Relaxed structures from a DFT study of interstitial C at the 1/2⟨110⟩ edge dislocation in Rh (Fm-3m)

They can include metastable forms and reference structures, such as a clean host or a free molecule. Learned potentials proposed many of the starting structures, and made any amorphous part.

The defect in the dipole's cell (CRh744), relaxed in PBEsol with the first 494 atoms held:
745
Lattice="41.6992 0 0 0.0692 26.1953 2.3156 0 0 9.2623" pbc="T T T"
Rh 16.78 1.034 0.742
Rh 14 1.176 0.719
Rh 0.006 1.285 0.7
Rh 11.214 1.309 0.691
Rh 2.791 1.379 0.671
Rh 5.601 1.407 0.656
Rh 8.422 1.389 0.664
Rh 22.491 7.32 0.716
Rh 19.832 7.403 0.717
Rh 17.188 7.516 0.725
Rh 35.806 7.503 0.72
Rh 38.43 7.634 0.739
Rh 14.578 7.658 0.751
Rh 12.017 7.824 0.811
Rh 41.007 7.792 0.788
Rh 1.848 7.905 0.868
Rh 4.384 7.889 0.949
Rh 9.481 7.899 0.9
Rh 6.939 7.875 0.963
Rh 7.033 3.547 1.344
Rh 12.718 3.399 1.441
Rh 1.308 3.503 1.411
Rh 9.903 3.521 1.391
Rh 4.162 3.551 1.354
Rh 18.252 3.119 1.499
Rh 15.493 3.253 1.474
Rh 40.213 3.371 1.452
Rh 21.224 9.548 1.485
Rh 23.859 9.484 1.477
Rh 26.498 9.463 1.474
Rh 29.138 9.481 1.477
Rh 31.776 9.541 1.483
Rh 18.597 9.649 1.496
Rh 34.407 9.638 1.492
Rh 15.987 9.783 1.515
Rh 37.022 9.764 1.509
Rh 13.395 9.936 1.548
Rh 39.62 9.91 1.537
Rh 21.361 16.123 1.467
Rh 18.775 16.253 1.508
Rh 16.181 16.405 1.539
Rh 0.509 10.043 1.577
Rh 3.093 10.103 1.615
Rh 5.663 10.103 1.632
Rh 8.229 10.099 1.623
Rh 10.809 10.058 1.59
Rh 13.569 16.535 1.557
Rh 39.457 16.518 1.558
Rh 0.388 16.619 1.567
Rh 10.941 16.633 1.568
Rh 3.026 16.684 1.574
Rh 5.665 16.708 1.577
Rh 8.304 16.691 1.575
Rh 5.607 5.671 1.94
Rh 2.731 5.662 2.002
Rh 8.459 5.662 1.965
Rh 11.401 5.601 2.108
Rh 16.992 5.339 2.244
Rh 14.24 5.472 2.208
Rh 38.702 5.452 2.223
Rh 41.498 5.583 2.156
Rh 22.575 11.704 2.241
Rh 25.194 11.664 2.229
Rh 27.812 11.662 2.229
Rh 30.432 11.698 2.241
Rh 7.062 25.436 2.25
Rh 19.714 5.225 2.262
Rh 19.958 11.789 2.258
Rh 33.052 11.78 2.257
Rh 17.351 11.916 2.278
Rh 35.662 11.901 2.276
Rh 38.263 12.043 2.299
Rh 14.754 12.065 2.305
Rh 12.157 12.201 2.336
Rh 40.862 12.181 2.328
Rh 17.592 18.531 2.305
Rh 14.976 18.669 2.328
Rh 1.667 18.846 2.336
Rh 12.33 18.779 2.334
Rh 40.704 18.763 2.335
Rh 4.334 18.893 2.336
Rh 7.002 18.897 2.336
Rh 9.669 18.858 2.336
Rh 18.145 25.012 2.33
Rh 15.367 25.154 2.306
Rh 12.598 25.284 2.283
Rh 40.458 25.262 2.287
Rh 1.52 25.368 2.266
Rh 4.286 25.429 2.251
Rh 9.834 25.385 2.261
Rh 1.765 12.274 2.36
Rh 4.365 12.309 2.383
Rh 6.959 12.308 2.386
Rh 9.555 12.281 2.368
Rh 15.391 1.105 3.046
Rh 12.607 1.247 3.021
Rh 40.314 1.221 3.028
Rh 1.398 1.339 3
Rh 4.191 1.401 2.976
Rh 7.014 1.404 2.972
Rh 9.82 1.358 2.991
Rh 23.824 7.293 3.031
Rh 21.16 7.357 3.032
Rh 34.484 7.447 3.033
Rh 18.507 7.456 3.035
Rh 15.878 7.583 3.05
Rh 37.122 7.566 3.042
Rh 21.312 13.932 3.018
Rh 23.912 13.874 2.99
Rh 34.305 14.039 3.05
Rh 18.166 0.966 3.069
Rh 13.291 7.742 3.093
Rh 39.725 7.71 3.074
Rh 0.58 7.864 3.14
Rh 18.713 14.05 3.051
Rh 16.117 14.2 3.079
Rh 36.904 14.182 3.078
Rh 13.514 14.338 3.102
Rh 39.507 14.319 3.099
Rh 0.423 14.427 3.116
Rh 10.9 14.44 3.12
Rh 3.044 14.491 3.131
Rh 5.663 14.512 3.139
Rh 8.281 14.496 3.134
Rh 16.527 20.783 3.133
Rh 13.798 20.905 3.111
Rh 0.26 20.987 3.099
Rh 11.084 21.003 3.098
Rh 2.967 21.057 3.092
Rh 5.671 21.086 3.089
Rh 8.376 21.067 3.091
Rh 3.115 7.908 3.229
Rh 10.748 7.88 3.169
Rh 5.66 7.875 3.282
Rh 8.213 7.888 3.255
Rh 2.727 3.541 3.696
Rh 5.598 3.55 3.658
Rh 8.47 3.543 3.677
Rh 11.318 3.47 3.736
Rh 19.627 3.06 3.824
Rh 16.875 3.184 3.803
Rh 14.108 3.325 3.774
Rh 38.828 3.302 3.783
Rh 41.604 3.441 3.75
Rh 22.541 9.511 3.796
Rh 25.179 9.468 3.791
Rh 27.818 9.467 3.79
Rh 30.457 9.506 3.795
Rh 19.909 9.594 3.805
Rh 33.093 9.586 3.803
Rh 17.29 9.713 3.82
Rh 35.717 9.698 3.815
Rh 38.323 9.835 3.837
Rh 14.689 9.859 3.846
Rh 20.069 16.18 3.804
Rh 17.48 16.331 3.841
Rh 1.567 23.199 3.843
Rh 9.782 23.215 3.841
Rh 4.304 23.256 3.836
Rh 7.043 23.263 3.835
Rh 12.102 10.006 3.884
Rh 40.914 9.983 3.872
Rh 1.802 10.084 3.913
Rh 4.38 10.106 3.942
Rh 6.945 10.101 3.946
Rh 9.517 10.087 3.924
Rh 14.877 16.474 3.865
Rh 38.149 16.457 3.866
Rh 12.256 16.589 3.879
Rh 40.77 16.573 3.879
Rh 1.706 16.656 3.886
Rh 4.346 16.701 3.892
Rh 6.985 16.704 3.892
Rh 9.623 16.667 3.887
Rh 18.038 22.864 3.904
Rh 15.274 23.003 3.876
Rh 12.524 23.124 3.856
Rh 40.526 23.104 3.858
Rh 9.921 5.642 4.338
Rh 4.181 5.672 4.271
Rh 7.027 5.668 4.258
Rh 1.252 5.631 4.398
Rh 15.623 5.404 4.545
Rh 12.839 5.542 4.488
Rh 40.089 5.519 4.515
Rh 26.503 11.659 4.543
Rh 21.071 5.178 4.583
Rh 18.355 5.279 4.57
Rh 37.33 5.388 4.554
Rh 21.266 11.741 4.565
Rh 23.885 11.679 4.55
Rh 29.122 11.675 4.55
Rh 31.743 11.733 4.564
Rh 18.653 11.848 4.583
Rh 34.359 11.836 4.581
Rh 16.052 11.989 4.606
Rh 36.964 11.971 4.602
Rh 13.456 12.138 4.636
Rh 39.562 12.115 4.629
Rh 18.882 18.449 4.597
Rh 16.289 18.604 4.635
Rh 13.655 18.728 4.648
Rh 39.378 18.711 4.65
Rh 16.755 25.083 4.633
Rh 13.981 25.221 4.61
Rh 0.14 25.319 4.592
Rh 11.216 25.34 4.587
Rh 2.901 25.405 4.573
Rh 5.673 25.44 4.565
Rh 8.449 25.417 4.569
Rh 0.464 12.235 4.659
Rh 10.856 12.248 4.668
Rh 3.066 12.298 4.689
Rh 5.662 12.311 4.703
Rh 8.256 12.3 4.695
Rh 0.334 18.808 4.651
Rh 11.001 18.823 4.651
Rh 3 18.874 4.652
Rh 5.669 18.9 4.652
Rh 8.336 18.883 4.652
Rh 0.006 1.285 5.331
Rh 11.214 1.309 5.322
Rh 2.791 1.379 5.302
Rh 5.601 1.407 5.287
Rh 8.422 1.389 5.295
Rh 22.491 7.32 5.347
Rh 19.832 7.403 5.348
Rh 22.613 13.896 5.318
Rh 20.012 13.984 5.35
Rh 16.78 1.034 5.373
Rh 14 1.176 5.35
Rh 17.188 7.516 5.356
Rh 35.806 7.503 5.351
Rh 38.43 7.634 5.37
Rh 14.578 7.658 5.382
Rh 12.017 7.824 5.443
Rh 41.007 7.792 5.419
Rh 17.415 14.124 5.381
Rh 35.604 14.11 5.38
Rh 14.817 14.272 5.407
Rh 38.204 14.253 5.405
Rh 12.208 14.394 5.427
Rh 40.813 14.378 5.423
Rh 1.733 14.465 5.44
Rh 9.59 14.474 5.443
Rh 15.16 20.847 5.436
Rh 40.603 20.94 5.42
Rh 1.614 21.026 5.41
Rh 9.729 21.04 5.409
Rh 12.44 20.958 5.419
Rh 4.32 21.077 5.406
Rh 7.023 21.083 5.405
Rh 1.848 7.905 5.5
Rh 9.481 7.899 5.531
Rh 4.354 14.506 5.452
Rh 6.972 14.509 5.454
Rh 17.906 20.715 5.468
Rh 4.384 7.889 5.58
Rh 6.939 7.875 5.594
Rh 1.308 3.503 6.042
Rh 7.033 3.547 5.975
Rh 9.903 3.521 6.022
Rh 4.162 3.551 5.985
Rh 18.252 3.119 6.13
Rh 15.493 3.252 6.105
Rh 12.718 3.399 6.072
Rh 40.213 3.371 6.083
Rh 21.224 9.548 6.116
Rh 23.859 9.484 6.108
Rh 26.498 9.463 6.105
Rh 29.138 9.481 6.108
Rh 31.776 9.541 6.114
Rh 18.597 9.649 6.127
Rh 34.407 9.638 6.123
Rh 15.987 9.783 6.147
Rh 37.022 9.764 6.14
Rh 21.361 16.123 6.098
Rh 18.775 16.253 6.139
Rh 5.673 23.266 6.15
Rh 13.395 9.936 6.179
Rh 39.62 9.91 6.169
Rh 0.509 10.043 6.208
Rh 3.093 10.103 6.246
Rh 10.809 10.058 6.221
Rh 16.181 16.405 6.17
Rh 13.569 16.535 6.188
Rh 39.457 16.518 6.189
Rh 0.388 16.619 6.198
Rh 10.941 16.633 6.199
Rh 3.026 16.684 6.205
Rh 5.665 16.708 6.208
Rh 8.304 16.691 6.206
Rh 16.654 22.935 6.205
Rh 13.897 23.066 6.181
Rh 0.198 23.155 6.166
Rh 2.935 23.233 6.154
Rh 8.413 23.245 6.153
Rh 11.152 23.174 6.163
Rh 5.663 10.103 6.263
Rh 8.229 10.099 6.254
Rh 2.731 5.662 6.633
Rh 5.607 5.671 6.571
Rh 8.459 5.662 6.597
Rh 11.401 5.601 6.739
Rh 14.24 5.472 6.839
Rh 41.498 5.583 6.787
Rh 19.714 5.225 6.893
Rh 16.992 5.339 6.875
Rh 38.702 5.452 6.854
Rh 22.575 11.704 6.872
Rh 25.194 11.664 6.86
Rh 27.812 11.662 6.861
Rh 30.432 11.698 6.872
Rh 19.958 11.789 6.889
Rh 33.052 11.78 6.888
Rh 17.351 11.916 6.909
Rh 35.662 11.901 6.907
Rh 38.263 12.043 6.93
Rh 14.754 12.065 6.936
Rh 17.592 18.531 6.936
Rh 15.367 25.154 6.937
Rh 12.598 25.284 6.914
Rh 40.458 25.262 6.919
Rh 1.52 25.368 6.897
Rh 4.286 25.429 6.883
Rh 7.062 25.436 6.881
Rh 9.834 25.385 6.892
Rh 12.157 12.201 6.967
Rh 40.862 12.181 6.959
Rh 1.765 12.274 6.991
Rh 4.365 12.309 7.014
Rh 6.959 12.308 7.017
Rh 9.555 12.281 6.999
Rh 14.976 18.669 6.959
Rh 1.667 18.846 6.967
Rh 12.33 18.779 6.965
Rh 40.704 18.763 6.967
Rh 4.334 18.893 6.967
Rh 7.002 18.897 6.967
Rh 9.669 18.858 6.967
Rh 18.145 25.012 6.961
Rh 1.398 1.339 7.631
Rh 4.191 1.401 7.607
Rh 7.014 1.404 7.603
Rh 9.82 1.358 7.622
Rh 21.312 13.932 7.649
Rh 23.912 13.874 7.621
Rh 18.166 0.966 7.7
Rh 15.391 1.105 7.677
Rh 12.607 1.247 7.652
Rh 40.314 1.221 7.659
Rh 23.824 7.293 7.662
Rh 21.16 7.357 7.663
Rh 34.484 7.447 7.663
Rh 18.507 7.456 7.666
Rh 15.878 7.583 7.681
Rh 37.122 7.566 7.673
Rh 13.291 7.742 7.723
Rh 39.725 7.71 7.705
Rh 34.305 14.039 7.682
Rh 18.713 14.05 7.682
Rh 16.117 14.2 7.711
Rh 36.904 14.182 7.709
Rh 13.514 14.338 7.733
Rh 39.507 14.319 7.73
Rh 0.423 14.427 7.747
Rh 13.798 20.905 7.742
Rh 0.26 20.987 7.73
Rh 11.084 21.003 7.729
Rh 2.967 21.057 7.723
Rh 5.671 21.086 7.721
Rh 8.376 21.067 7.722
Rh 0.58 7.864 7.771
Rh 10.748 7.88 7.8
Rh 10.9 14.44 7.751
Rh 3.044 14.491 7.762
Rh 5.663 14.512 7.77
Rh 8.281 14.496 7.765
Rh 16.527 20.783 7.764
Rh 3.115 7.909 7.86
Rh 5.66 7.875 7.913
Rh 8.213 7.888 7.885
Rh 2.727 3.541 8.327
Rh 5.598 3.55 8.288
Rh 8.47 3.543 8.308
Rh 16.874 3.183 8.434
Rh 14.108 3.325 8.405
Rh 38.828 3.302 8.414
Rh 41.604 3.441 8.381
Rh 11.318 3.469 8.366
Rh 22.541 9.511 8.427
Rh 25.179 9.468 8.421
Rh 27.818 9.467 8.421
Rh 30.457 9.506 8.426
Rh 19.909 9.594 8.436
Rh 33.093 9.586 8.434
Rh 35.717 9.698 8.446
Rh 20.069 16.18 8.434
Rh 19.627 3.06 8.455
Rh 17.29 9.713 8.451
Rh 38.323 9.835 8.468
Rh 14.689 9.859 8.477
Rh 12.102 10.006 8.515
Rh 40.914 9.983 8.503
Rh 1.802 10.084 8.544
Rh 17.48 16.331 8.471
Rh 14.877 16.474 8.496
Rh 38.149 16.457 8.497
Rh 12.256 16.589 8.51
Rh 40.77 16.573 8.51
Rh 1.706 16.656 8.517
Rh 4.346 16.701 8.523
Rh 6.985 16.704 8.523
Rh 9.623 16.667 8.518
Rh 18.038 22.864 8.535
Rh 15.274 23.003 8.507
Rh 12.524 23.124 8.487
Rh 40.526 23.104 8.489
Rh 1.567 23.199 8.474
Rh 9.782 23.215 8.472
Rh 4.304 23.256 8.467
Rh 7.043 23.263 8.466
Rh 4.38 10.106 8.573
Rh 6.945 10.101 8.577
Rh 9.517 10.087 8.555
Rh 4.181 5.672 8.902
Rh 7.027 5.668 8.889
Rh 1.251 5.631 9.029
Rh 9.921 5.642 8.969
Rh 12.839 5.542 9.119
Rh 40.089 5.519 9.145
Rh 21.071 5.178 9.214
Rh 18.355 5.279 9.201
Rh 15.623 5.404 9.176
Rh 37.33 5.388 9.185
Rh 21.266 11.741 9.196
Rh 23.885 11.679 9.181
Rh 26.503 11.659 9.174
Rh 29.122 11.675 9.181
Rh 31.743 11.733 9.195
Rh 18.653 11.848 9.214
Rh 34.359 11.836 9.212
Rh 16.052 11.989 9.237
Rh 36.964 11.971 9.233
Rh 18.882 18.449 9.228
Rh 13.981 25.221 9.241
Rh 0.14 25.319 9.223
Rh 11.216 25.34 9.218
Rh 2.901 25.405 9.204
Rh 5.673 25.44 9.196
Rh 8.449 25.417 9.2
Rh 13.456 12.138 9.266
Rh 39.562 12.115 9.259
Rh 0.464 12.235 9.29
Rh 10.856 12.248 9.299
Rh 3.066 12.298 9.32
Rh 5.662 12.311 9.334
Rh 8.256 12.3 9.326
Rh 16.289 18.604 9.266
Rh 13.655 18.728 9.279
Rh 39.378 18.711 9.28
Rh 0.334 18.808 9.282
Rh 11.001 18.823 9.282
Rh 3 18.874 9.282
Rh 5.669 18.9 9.283
Rh 8.336 18.883 9.282
Rh 16.755 25.083 9.264
Rh 22.613 13.896 9.949
Rh 20.012 13.984 9.981
Rh 17.415 14.124 10.012
Rh 35.604 14.11 10.011
Rh 14.817 14.272 10.038
Rh 38.204 14.253 10.035
Rh 1.614 21.026 10.041
Rh 9.729 21.04 10.04
Rh 12.44 20.958 10.05
Rh 4.32 21.078 10.036
Rh 7.023 21.083 10.036
Rh 12.208 14.394 10.057
Rh 40.813 14.378 10.054
Rh 1.733 14.465 10.071
Rh 4.354 14.506 10.083
Rh 6.972 14.509 10.085
Rh 9.59 14.474 10.074
Rh 17.906 20.715 10.099
Rh 15.16 20.847 10.066
Rh 40.603 20.94 10.051
Rh 16.654 22.935 10.836
Rh 13.897 23.066 10.812
Rh 0.198 23.155 10.796
Rh 2.935 23.233 10.785
Rh 8.413 23.245 10.784
Rh 11.152 23.174 10.794
Rh 5.673 23.266 10.781
Rh 36.161 1.024 0.744
Rh 38.929 1.155 0.724
Rh 25.158 7.276 0.715
Rh 27.826 7.274 0.714
Rh 30.493 7.315 0.714
Rh 33.156 7.396 0.715
Rh 25.064 0.747 0.802
Rh 27.839 0.733 0.792
Rh 22.303 0.803 0.787
Rh 30.641 0.789 0.778
Rh 19.544 0.905 0.766
Rh 33.402 0.9 0.765
Rh 23.944 16.066 1.433
Rh 26.513 16.063 1.422
Rh 29.079 16.063 1.435
Rh 23.733 2.938 1.528
Rh 26.473 2.903 1.531
Rh 29.214 2.924 1.525
Rh 20.996 3.012 1.517
Rh 31.955 3.003 1.517
Rh 34.698 3.113 1.5
Rh 37.449 3.237 1.48
Rh 31.661 16.112 1.473
Rh 34.25 16.243 1.511
Rh 36.845 16.389 1.54
Rh 25.235 18.279 2.1
Rh 27.79 18.293 2.099
Rh 35.968 5.329 2.249
Rh 22.697 18.264 2.171
Rh 30.328 18.255 2.177
Rh 22.424 5.142 2.272
Rh 25.131 5.092 2.276
Rh 27.835 5.087 2.274
Rh 30.54 5.133 2.27
Rh 33.251 5.22 2.262
Rh 20.161 18.367 2.251
Rh 32.865 18.358 2.262
Rh 35.439 18.518 2.311
Rh 38.059 18.651 2.33
Rh 34.944 25.006 2.327
Rh 37.703 25.139 2.308
Rh 23.691 24.793 2.382
Rh 26.452 24.771 2.414
Rh 20.916 24.883 2.356
Rh 32.205 24.88 2.365
Rh 29.345 24.811 2.46
Rh 37.543 1.089 3.049
Rh 26.492 7.269 3.029
Rh 29.16 7.29 3.029
Rh 31.826 7.351 3.03
Rh 26.508 13.858 2.98
Rh 29.103 13.869 2.991
Rh 31.705 13.923 3.021
Rh 26.458 0.73 3.116
Rh 29.243 0.746 3.097
Rh 20.925 0.849 3.092
Rh 23.683 0.767 3.112
Rh 32.017 0.84 3.089
Rh 34.78 0.96 3.069
Rh 36.536 20.765 3.125
Rh 39.251 20.886 3.109
Rh 19.293 20.646 3.178
Rh 33.783 20.633 3.163
Rh 22.161 20.535 3.302
Rh 30.885 20.519 3.312
Rh 25.058 20.494 3.415
Rh 27.917 20.498 3.436
Rh 25.23 16.064 3.739
Rh 27.795 16.066 3.741
Rh 25.104 2.912 3.845
Rh 27.845 2.903 3.842
Rh 22.365 2.97 3.839
Rh 30.583 2.955 3.835
Rh 33.326 3.054 3.824
Rh 36.072 3.173 3.806
Rh 22.654 16.084 3.764
Rh 30.368 16.079 3.768
Rh 32.955 16.171 3.807
Rh 35.545 16.317 3.843
Rh 20.81 22.724 3.939
Rh 32.268 22.711 3.931
Rh 35.042 22.853 3.897
Rh 37.788 22.987 3.874
Rh 23.622 22.63 3.992
Rh 26.475 22.615 4.033
Rh 29.403 22.59 4.043
Rh 23.964 18.263 4.444
Rh 26.512 18.29 4.402
Rh 29.062 18.275 4.449
Rh 21.431 18.3 4.529
Rh 31.595 18.288 4.54
Rh 23.779 5.11 4.59
Rh 26.484 5.081 4.591
Rh 29.187 5.103 4.588
Rh 31.893 5.17 4.582
Rh 34.607 5.271 4.571
Rh 34.145 18.444 4.605
Rh 36.744 18.587 4.638
Rh 36.32 25.073 4.632
Rh 39.082 25.202 4.612
Rh 27.91 24.749 4.704
Rh 22.305 24.832 4.686
Rh 25.089 24.772 4.712
Rh 30.777 24.806 4.678
Rh 19.53 24.945 4.657
Rh 33.553 24.937 4.657
Rh 25.158 7.275 5.345
Rh 27.826 7.273 5.345
Rh 30.493 7.315 5.345
Rh 33.156 7.395 5.346
Rh 25.211 13.86 5.297
Rh 27.805 13.858 5.297
Rh 30.404 13.888 5.32
Rh 25.071 0.74 5.429
Rh 27.86 0.726 5.421
Rh 22.304 0.802 5.418
Rh 30.624 0.784 5.408
Rh 19.545 0.905 5.397
Rh 33.397 0.895 5.393
Rh 36.16 1.023 5.374
Rh 38.928 1.155 5.355
Rh 33.006 13.974 5.351
Rh 37.896 20.828 5.431
Rh 20.708 20.583 5.543
Rh 32.399 20.563 5.512
Rh 35.175 20.699 5.453
Rh 23.617 20.504 5.685
Rh 26.48 20.49 5.743
Rh 29.375 20.507 5.732
Rh 20.996 3.012 6.148
Rh 31.955 3.001 6.144
Rh 34.698 3.112 6.131
Rh 37.449 3.236 6.111
Rh 23.943 16.067 6.063
Rh 26.512 16.062 6.052
Rh 29.078 16.064 6.067
Rh 31.662 16.113 6.103
Rh 34.249 16.244 6.142
Rh 23.734 2.935 6.158
Rh 26.474 2.9 6.158
Rh 29.214 2.926 6.154
Rh 36.845 16.388 6.171
Rh 19.419 22.793 6.235
Rh 33.669 22.783 6.219
Rh 36.417 22.922 6.199
Rh 39.16 23.048 6.181
Rh 25.042 22.616 6.323
Rh 27.904 22.612 6.329
Rh 30.891 22.643 6.258
Rh 22.21 22.666 6.278
Rh 25.235 18.275 6.728
Rh 27.787 18.286 6.729
Rh 22.698 18.264 6.802
Rh 30.324 18.255 6.807
Rh 22.425 5.14 6.903
Rh 25.132 5.09 6.906
Rh 27.836 5.087 6.905
Rh 30.54 5.133 6.901
Rh 33.249 5.218 6.893
Rh 35.967 5.328 6.88
Rh 20.161 18.367 6.882
Rh 32.862 18.363 6.892
Rh 35.439 18.517 6.941
Rh 37.702 25.138 6.937
Rh 38.059 18.651 6.96
Rh 23.694 24.794 7.014
Rh 26.504 24.756 7.017
Rh 29.353 24.776 6.957
Rh 20.918 24.883 6.986
Rh 32.159 24.867 6.973
Rh 34.941 25.006 6.956
Rh 26.508 13.855 7.61
Rh 29.103 13.867 7.622
Rh 26.461 0.727 7.748
Rh 20.925 0.849 7.723
Rh 23.682 0.767 7.74
Rh 29.241 0.78 7.732
Rh 32.016 0.836 7.721
Rh 34.782 0.96 7.698
Rh 37.543 1.089 7.681
Rh 26.492 7.269 7.66
Rh 29.16 7.29 7.66
Rh 31.826 7.351 7.661
Rh 31.705 13.923 7.651
Rh 39.254 20.886 7.74
Rh 19.292 20.645 7.809
Rh 33.806 20.628 7.787
Rh 36.541 20.764 7.754
Rh 22.161 20.535 7.933
Rh 30.977 20.505 7.903
Rh 25.041 20.483 8.039
Rh 27.882 20.483 8.061
Rh 36.072 3.173 8.437
Rh 22.653 16.084 8.395
Rh 25.229 16.06 8.37
Rh 27.794 16.06 8.372
Rh 30.368 16.077 8.399
Rh 32.955 16.171 8.439
Rh 25.103 2.912 8.475
Rh 27.841 2.909 8.476
Rh 22.366 2.97 8.47
Rh 30.587 2.96 8.469
Rh 33.326 3.054 8.454
Rh 35.546 16.316 8.474
Rh 29.425 22.526 8.51
Rh 32.328 22.697 8.534
Rh 35.052 22.854 8.527
Rh 37.791 22.986 8.504
Rh 23.62 22.633 8.622
Rh 26.424 22.597 8.631
Rh 20.809 22.723 8.568
Rh 26.509 18.28 9.034
Rh 23.963 18.259 9.078
Rh 29.057 18.265 9.072
Rh 23.779 5.111 9.221
Rh 26.484 5.082 9.222
Rh 29.187 5.105 9.219
Rh 31.894 5.171 9.213
Rh 34.608 5.272 9.203
Rh 21.431 18.3 9.16
Rh 31.593 18.284 9.172
Rh 34.145 18.443 9.238
Rh 39.082 25.202 9.244
Rh 36.744 18.586 9.27
Rh 22.302 24.831 9.317
Rh 25.086 24.77 9.338
Rh 27.871 24.768 9.303
Rh 30.815 24.831 9.279
Rh 19.529 24.945 9.288
Rh 33.562 24.935 9.284
Rh 36.325 25.073 9.263
Rh 25.211 13.86 9.929
Rh 27.805 13.859 9.929
Rh 30.404 13.888 9.951
Rh 33.006 13.974 9.983
Rh 32.404 20.557 10.143
Rh 35.177 20.699 10.087
Rh 37.896 20.827 10.062
C 29.368 23.638 10.128
Rh 20.706 20.583 10.173
Rh 23.615 20.503 10.319
Rh 26.469 20.482 10.373
Rh 29.362 20.467 10.353
Rh 36.421 22.922 10.831
Rh 39.16 23.048 10.812
Rh 30.919 22.595 10.92
Rh 22.205 22.665 10.909
Rh 19.419 22.793 10.866
Rh 33.675 22.784 10.856
Rh 25.038 22.616 10.96
Rh 27.855 22.581 10.998
